Relaxed structures from a DFT study of N on P's site in InP (F-43m)

They can include metastable forms, forms that only their symmetry keeps from distorting, and reference structures, such as a clean host or a free molecule. Many lattices were held, and may come from another functional. Learned potentials proposed many of the starting structures, and made any amorphous part.

A supercell with the defect (108 In, 1 N and 107 P atoms), relaxed in r2SCAN:
216
Lattice="0 0 17.7201 0 17.7203 0 -17.7203 0 0" pbc="T T T"
In -14.779 2.941 0.006
In -8.857 2.948 0.004
In -2.959 2.95 0.005
In -11.802 5.919 0.006
In -5.901 5.91 0.005
In -0.004 5.912 0.004
In -14.772 8.864 0.004
In -8.813 8.907 0.008
In -11.81 11.819 0.005
In -14.77 14.761 0.005
In -11.809 17.717 0.004
In -0.047 17.674 0.009
In -5.728 11.992 0.178
In -3.132 14.589 0.178
P -16.27 1.45 1.469
P -10.31 1.45 1.484
P -4.43 1.467 1.477
P -13.29 4.43 1.476
P -7.381 4.43 1.476
P -1.479 4.43 1.476
P -16.27 7.41 1.483
P -10.31 7.41 1.469
P -4.43 7.393 1.477
P -13.29 10.339 1.476
P -7.315 10.406 1.472
P -1.545 10.406 1.481
P -16.253 13.29 1.477
P -10.327 13.29 1.477
N -4.43 13.29 1.477
P -13.29 16.241 1.476
P -7.315 16.175 1.481
P -1.546 16.175 1.472
In -3.131 11.991 2.776
In -5.729 14.589 2.775
In -11.802 2.941 2.947
In -0.004 2.948 2.949
In -5.901 2.95 2.947
In -14.779 5.919 2.947
In -8.857 5.912 2.949
In -2.959 5.91 2.948
In -11.808 8.864 2.949
In -0.047 8.907 2.945
In -14.77 11.819 2.948
In -11.81 14.761 2.947
In -14.772 17.717 2.949
In -8.813 17.674 2.945
In -5.91 8.873 2.956
In -8.848 11.811 2.956
In -0.012 14.77 2.956
In -2.951 17.708 2.956
P -13.289 1.473 4.425
P -7.375 1.466 4.421
P -1.479 1.472 4.428
P -16.248 4.431 4.425
P -10.333 4.429 4.425
P -4.43 4.43 4.427
P -13.291 7.388 4.425
P -7.381 7.388 4.427
P -1.485 7.394 4.421
P -16.254 10.346 4.421
P -10.332 10.339 4.428
P -4.426 10.406 4.361
P -13.29 13.29 4.427
P -7.315 13.294 4.361
P -1.545 13.286 4.361
P -16.248 16.241 4.428
P -10.326 16.235 4.421
P -4.434 16.175 4.361
In -0.001 -0.001 5.906
In -8.853 2.946 5.899
In -2.957 2.948 5.903
In -14.767 2.954 5.902
In -11.814 5.907 5.902
In -5.903 5.912 5.903
In -0.008 5.915 5.899
In -14.775 8.868 5.899
In -8.859 8.861 5.906
In -2.962 8.907 5.86
In -11.808 11.817 5.903
In -5.91 11.811 5.894
In -0.046 11.822 5.86
In -14.772 14.763 5.903
In -8.813 14.758 5.86
In -2.951 14.77 5.894
In -11.806 17.713 5.899
In -5.898 17.674 5.86
P -4.437 1.45 7.357
P -16.244 1.476 7.383
P -10.334 1.473 7.38
P -13.29 4.43 7.381
P -7.379 4.429 7.379
P -1.481 4.431 7.379
P -16.247 7.387 7.38
P -10.337 7.384 7.383
P -4.423 7.41 7.357
P -13.291 10.341 7.379
P -7.381 10.339 7.379
P -1.485 10.345 7.372
P -16.27 13.283 7.357
P -10.31 13.297 7.357
P -4.43 13.29 7.374
P -13.289 16.239 7.379
P -7.375 16.235 7.372
P -1.479 16.241 7.379
In -5.901 2.941 8.848
In -2.959 5.918 8.848
In -14.779 11.819 8.848
In -11.802 14.761 8.848
In -11.812 2.951 8.858
In -0.005 2.954 8.86
In -14.769 5.909 8.858
In -8.856 5.907 8.86
In -11.814 8.865 8.86
In -5.903 8.864 8.855
In -0.008 8.868 8.852
In -8.857 11.818 8.855
In -2.959 11.819 8.856
In -5.901 14.761 8.856
In -0.003 14.763 8.855
In -14.767 17.716 8.86
In -8.853 17.713 8.852
In -2.957 17.717 8.855
P -13.29 1.475 10.337
P -7.379 1.473 10.335
P -1.481 1.473 10.338
P -16.245 4.43 10.337
P -10.335 4.43 10.337
P -4.43 4.43 10.337
P -13.29 7.385 10.337
P -7.379 7.388 10.338
P -1.481 7.388 10.336
P -16.248 10.341 10.336
P -10.333 10.341 10.338
P -4.43 10.339 10.336
P -13.29 13.29 10.337
P -7.381 13.29 10.337
P -1.479 13.29 10.337
P -16.248 16.239 10.338
P -10.333 16.239 10.335
P -4.43 16.241 10.336
In -2.959 2.941 11.825
In -14.769 2.951 11.815
In -8.856 2.954 11.813
In -11.812 5.909 11.815
In -5.9 5.919 11.825
In -0.005 5.907 11.813
In -14.767 8.865 11.813
In -8.853 8.868 11.821
In -2.957 8.864 11.818
In -11.802 11.82 11.825
In -5.901 11.819 11.816
In -0.004 11.817 11.818
In -14.779 14.761 11.825
In -8.857 14.763 11.818
In -2.959 14.761 11.816
In -11.814 17.716 11.813
In -5.903 17.717 11.818
In -0.008 17.713 11.821
P -4.423 1.45 13.317
P -16.247 1.473 13.293
P -10.337 1.476 13.29
P -13.29 4.43 13.292
P -7.379 4.431 13.294
P -1.481 4.429 13.294
P -16.244 7.384 13.29
P -10.334 7.387 13.293
P -4.437 7.41 13.317
P -13.289 10.341 13.294
P -7.375 10.345 13.301
P -1.479 10.339 13.295
P -16.27 13.297 13.317
P -10.31 13.283 13.317
P -4.43 13.29 13.299
P -13.291 16.239 13.294
P -7.381 16.241 13.294
P -1.485 16.235 13.301
In -8.859 -0.001 14.767
In -5.903 2.948 14.77
In -0.008 2.946 14.774
In -11.814 2.954 14.771
In -14.767 5.907 14.771
In -8.852 5.915 14.774
In -2.957 5.912 14.77
In -11.806 8.868 14.774
In -5.898 8.907 14.814
In -0.001 8.861 14.767
In -14.772 11.818 14.77
In -8.813 11.822 14.813
In -2.951 11.811 14.779
In -11.808 14.763 14.77
In -5.91 14.77 14.779
In -0.047 14.758 14.813
In -14.775 17.713 14.774
In -2.962 17.673 14.813
P -13.291 1.473 16.248
P -7.381 1.472 16.246
P -16.248 4.429 16.248
P -10.333 4.431 16.248
P -4.43 4.43 16.246
P -13.289 7.388 16.248
P -1.479 7.388 16.246
P -16.248 10.339 16.246
P -13.29 13.29 16.246
P -10.332 16.241 16.246
P -1.485 1.466 16.252
P -7.375 7.395 16.252
P -10.326 10.346 16.252
P -4.434 10.406 16.312
P -7.315 13.286 16.312
P -1.546 13.294 16.312
P -16.255 16.235 16.252
P -4.426 16.175 16.312
In -2.951 8.873 17.717
In -0.012 11.811 17.717
In -8.848 14.77 17.717
In -5.91 17.708 17.717
